Relaxed structures from a DFT study of these cases:
- the reaction Li* + F* + Hacac(g) → Li(acac)* + HF(g) at a top Li atom (originally bonded to 5 F) on LiF(100)
- the reaction Li(acac)* → Li vacancy + Li(acac)(g) at a top Li atom (originally bonded to 5 F) on LiF(100)
- the reaction Li* + F* → Li vacancy + LiF(g) at a top Li atom (originally bonded to 5 F) on LiF(100)
- the reaction Li* + F* + Hacac(g) → Li vacancy + Li(acac)(g) + HF(g) at a top Li atom (originally bonded to 5 F) on LiF(100)
- the etch reaction LiF(s) + Hacac(g) → Li(acac)(g) + HF(g) of bulk LiF (Fm-3m)
- the reaction Li* + F* + Sn(acac)2(g) → Li(acac)* + SnF(acac)(g) at a top Li atom (originally bonded to 5 F) on LiF(100)
- the reaction Li* + F* + Sn(acac)2(g) → Li vacancy + Li(acac)(g) + SnF(acac)(g) at a top Li atom (originally bonded to 5 F) on LiF(100)
- a top Li atom (originally bonded to 5 F) carrying 1 acac (the surface has 1 F fewer) on LiF(100)

They can include metastable forms and reference structures, such as a clean host or a free molecule. Learned potentials proposed many of the starting structures, and made any amorphous part.

A slab (C5F74H7Li75O2), relaxed in r2SCAN+rVV10 with the first 60 atoms held:
163
Lattice="11.5842 0 0 -5.4514 10.2214 0 0 0 27.5" pbc="T T F"
F 0 0 6
F 2.726 0.682 6
F 5.452 1.363 6
F 8.177 2.044 6
F -0.681 2.726 6
F 2.045 3.407 6
F 4.77 4.088 6
F 7.496 4.77 6
F -1.363 5.451 6
F 1.363 6.133 6
F 4.089 6.814 6
F 6.814 7.496 6
F -2.044 8.177 6
F 0.682 8.859 6
F 3.407 9.54 6
Li 7.155 0.34 6.057
Li 9.881 1.022 6.057
Li 1.022 1.703 6.057
Li 3.748 2.385 6.057
Li 6.473 3.066 6.057
Li 9.199 3.748 6.058
Li 0.341 4.429 6.057
Li 3.066 5.111 6.057
Li 5.792 5.792 6.057
Li -3.066 6.473 6.057
Li -0.341 7.155 6.058
Li 2.385 7.836 6.057
Li 5.111 8.518 6.057
Li -3.748 9.199 6.057
Li -1.022 9.881 6.058
Li 0 0 7.998
F 7.155 0.341 8.009
Li 2.725 0.681 7.998
F 9.881 1.022 8.008
Li 5.451 1.363 7.999
F 1.023 1.704 8.008
Li 8.177 2.044 7.998
F 3.748 2.385 8.009
Li -0.682 2.725 7.998
F 6.474 3.067 8.008
Li 2.044 3.407 7.998
F 9.2 3.748 8.008
Li 4.77 4.088 7.998
F 0.341 4.429 8.008
Li 7.495 4.77 7.998
F 3.067 5.111 8.009
Li -1.363 5.451 7.998
F 5.793 5.792 8.008
Li 1.363 6.133 7.998
F -3.066 6.474 8.008
Li 4.088 6.814 7.998
F -0.34 7.155 8.008
Li 6.814 7.495 7.998
F 2.385 7.837 8.009
Li -2.045 8.177 7.998
F 5.111 8.518 8.008
Li 0.681 8.858 7.998
F -3.747 9.199 8.008
Li 3.407 9.54 7.998
F -1.022 9.881 8.008
F 0 0.002 9.989
Li 7.157 0.338 9.997
F 2.733 0.694 9.994
Li 9.881 1.021 9.996
F 5.452 1.373 10.001
Li 1.019 1.705 9.995
F 8.17 2.048 10.002
Li 3.744 2.378 9.984
F -0.682 2.727 9.993
Li 6.487 3.064 9.987
F 2.053 3.412 10.001
Li 9.195 3.753 10.002
F 4.767 4.084 9.969
Li 0.338 4.43 9.997
F 7.488 4.763 9.997
Li 3.058 5.122 9.987
F -1.362 5.45 9.992
Li 5.799 5.804 9.991
F 1.37 6.128 10.002
Li -3.068 6.469 9.998
F 4.087 6.804 9.997
Li -0.341 7.154 9.996
F 6.811 7.49 9.992
Li 2.392 7.834 10.002
F -2.042 8.177 9.989
Li 5.107 8.514 9.998
F 0.683 8.859 9.993
Li -3.749 9.197 9.994
F 3.406 9.54 9.992
Li -1.019 9.878 9.996
Li 4.784 4.112 11.84
F 7.159 0.344 11.978
Li 2.722 0.675 11.98
F 9.88 1.023 11.976
Li 5.46 1.366 12.004
F 1.027 1.71 11.97
Li 8.178 2.048 12
F 3.772 2.426 12.019
Li -0.687 2.726 11.986
F 6.434 3.084 12.033
Li 2.043 3.416 12.002
F 9.194 3.742 11.98
F 0.342 4.434 11.977
Li 7.468 4.788 12.035
F 3.102 5.084 12.033
Li -1.375 5.455 11.992
F 5.769 5.752 11.984
Li 1.366 6.136 12.001
F -3.063 6.467 11.97
Li 4.119 6.798 12.036
F -0.339 7.155 11.977
Li 6.8 7.471 11.992
F 2.383 7.829 11.981
Li -2.055 8.17 11.986
F 5.103 8.518 11.969
Li 0.685 8.854 11.986
F -3.739 9.214 11.952
Li 3.416 9.531 11.992
F -1.019 9.887 11.971
Li 6.132 10.209 11.986
Li 7.166 0.324 13.924
Li 9.883 1.013 13.93
Li 0.998 1.694 13.906
Li 3.712 2.328 13.944
Li 9.204 3.759 13.934
Li 0.321 4.431 13.924
Li -0.35 7.153 13.931
F 6.845 7.548 13.881
Li 2.393 7.845 13.935
Li -3.752 9.192 13.911
Li -1.019 9.854 13.906
F -0.002 0.013 13.978
F 2.72 0.673 13.964
F 5.463 1.348 13.977
F 8.185 2.033 14.003
F -0.684 2.728 13.985
Li 6.542 3.049 14.018
F 2.025 3.41 13.978
F 7.508 4.749 13.984
Li 3.021 5.161 14.019
F -1.363 5.452 13.987
F 1.35 6.135 14.003
Li -3.092 6.483 13.953
F 4.067 6.815 13.988
F -2.032 8.182 13.978
Li 5.131 8.501 13.951
F 0.684 8.858 13.985
F 3.408 9.54 13.986
Li 5.85 5.886 14.343
O 4.736 4.032 14.859
H 4.315 1.636 16.026
H 2.81 2.563 16.035
C 4.585 3.762 16.128
O 6.144 6.326 16.165
C 3.815 2.505 16.461
C 5.053 4.498 17.2
C 5.798 5.715 17.187
H 3.726 2.349 17.533
H 4.824 4.099 18.18
H 6.67 7.243 18.408
C 6.188 6.277 18.537
H 6.876 5.594 19.04
H 5.313 6.381 19.182

A slab (C5F74H7Li75O2), relaxed in r2SCAN+rVV10 with the first 60 atoms held:
163
Lattice="11.5842 0 0 -5.4514 10.2214 0 0 0 27.5" pbc="T T F"
F 0 0 6
F 2.726 0.682 6
F 5.452 1.363 6
F 8.177 2.044 6
F -0.681 2.726 6
F 2.045 3.407 6
F 4.77 4.088 6
F 7.496 4.77 6
F -1.363 5.451 6
F 1.363 6.133 6
F 4.089 6.814 6
F 6.814 7.496 6
F -2.044 8.177 6
F 0.682 8.859 6
F 3.407 9.54 6
Li 7.155 0.34 6.057
Li 9.881 1.022 6.057
Li 1.022 1.703 6.057
Li 3.748 2.385 6.057
Li 6.473 3.066 6.057
Li 9.199 3.748 6.058
Li 0.341 4.429 6.057
Li 3.066 5.111 6.057
Li 5.792 5.792 6.057
Li -3.066 6.473 6.057
Li -0.341 7.155 6.058
Li 2.385 7.836 6.057
Li 5.111 8.518 6.057
Li -3.748 9.199 6.057
Li -1.022 9.881 6.058
Li 0 0 7.998
F 7.155 0.341 8.009
Li 2.725 0.681 7.998
F 9.881 1.022 8.008
Li 5.451 1.363 7.999
F 1.023 1.704 8.008
Li 8.177 2.044 7.998
F 3.748 2.385 8.009
Li -0.682 2.725 7.998
F 6.474 3.067 8.008
Li 2.044 3.407 7.998
F 9.2 3.748 8.008
Li 4.77 4.088 7.998
F 0.341 4.429 8.008
Li 7.495 4.77 7.998
F 3.067 5.111 8.009
Li -1.363 5.451 7.998
F 5.793 5.792 8.008
Li 1.363 6.133 7.998
F -3.066 6.474 8.008
Li 4.088 6.814 7.998
F -0.34 7.155 8.008
Li 6.814 7.495 7.998
F 2.385 7.837 8.009
Li -2.045 8.177 7.998
F 5.111 8.518 8.008
Li 0.681 8.858 7.998
F -3.747 9.199 8.008
Li 3.407 9.54 7.998
F -1.022 9.881 8.008
Li 7.154 0.337 9.995
F 2.731 0.689 10.002
Li 9.886 1.019 9.994
F 5.448 1.373 10.001
Li 1.024 1.708 10.002
F 8.17 2.049 9.998
Li 3.737 2.377 9.987
F -0.681 2.723 9.991
Li 6.482 3.062 9.986
F 2.054 3.405 9.997
Li 9.202 3.751 9.995
F 4.775 4.086 9.969
Li 0.344 4.426 9.998
F 7.485 4.769 10.001
Li 3.054 5.118 9.992
F -1.366 5.45 9.989
Li 5.794 5.805 9.987
F 1.367 6.13 9.992
Li -3.066 6.474 9.996
F 4.095 6.807 9.997
Li -0.341 7.155 9.994
F 6.81 7.488 10.001
Li 2.39 7.835 9.998
F -2.051 8.181 9.988
Li 5.108 8.513 10.002
F 0.681 8.863 9.989
Li -3.75 9.2 9.998
F 3.41 9.541 9.991
Li -1.022 9.88 9.997
F -5.448 10.219 9.994
Li 4.747 4.103 11.841
F 7.155 0.347 11.97
Li 2.723 0.688 12.002
F 9.885 1.019 11.972
Li 5.444 1.362 12.005
F 1.031 1.7 11.981
Li 8.187 2.039 11.984
F 3.774 2.422 12.034
Li -0.668 2.729 11.989
F 6.434 3.09 12.019
Li 2.06 3.437 12.035
F 9.194 3.746 11.971
F 0.339 4.422 11.968
Li 7.493 4.777 12.003
F 3.105 5.088 11.983
Li -1.352 5.455 11.984
F 5.772 5.752 12.034
Li 1.386 6.119 11.991
F -3.076 6.476 11.975
Li 4.07 6.785 12.036
F -0.359 7.166 11.953
Li 6.808 7.495 12.003
F 2.391 7.842 11.968
Li -2.047 8.179 11.984
F 5.117 8.512 11.981
Li 0.683 8.847 11.985
F -3.748 9.2 11.982
Li 3.411 9.527 11.988
F -1.028 9.888 11.975
Li -5.448 10.219 11.992
Li 7.164 0.31 13.906
Li 9.884 1.02 13.923
Li 1.009 1.711 13.935
Li 6.533 3.031 13.944
Li 9.23 3.755 13.907
F 1.312 6.164 13.88
Li -3.046 6.48 13.922
Li -0.334 7.152 13.914
Li 2.376 7.806 13.949
Li 5.097 8.527 13.936
Li -3.749 9.2 13.937
Li -1.019 9.861 13.923
F 11.581 0.002 13.989
F 2.723 0.668 14.005
F 5.449 1.348 13.977
F 8.189 2.037 13.969
Li 3.695 2.339 14.018
F -0.685 2.726 13.983
F 2.041 3.384 13.986
Li 0.363 4.452 13.951
F 7.508 4.78 13.978
F -1.371 5.45 13.977
Li 5.809 5.86 14.019
F 4.107 6.828 13.987
F 6.825 7.504 14.005
F -2.042 8.176 13.981
F 0.679 8.866 13.977
F 3.405 9.543 13.983
Li 2.973 5.166 14.345
O 4.82 4.057 14.86
H 6.31 2.139 16.029
H 7.213 3.659 16.032
C 5.084 3.896 16.129
O 2.507 5.432 16.165
C 6.351 3.142 16.461
C 4.332 4.337 17.202
C 3.105 5.065 17.187
H 6.505 3.049 17.533
H 4.726 4.098 18.182
H 1.616 6.005 18.406
C 2.507 5.396 18.537
H 2.243 4.476 19.066
H 3.229 5.925 19.162

A molecule (C5H7LiO2), relaxed in r2SCAN+rVV10:
15
C5H7LiO2
Li 1.207 1.36 -1.956
O 1.959 0.773 -0.461
C 1.241 0.14 0.369
C 1.934 -0.334 1.622
C -0.128 -0.145 0.207
C -0.913 0.228 -0.9
C -2.37 -0.157 -0.915
O -0.495 0.874 -1.908
H 2.773 -0.974 1.343
H 1.274 -0.876 2.296
H 2.354 0.529 2.142
H -0.617 -0.695 0.999
H -2.568 -0.761 -1.802
H -2.975 0.747 -1.008
H -2.676 -0.707 -0.027
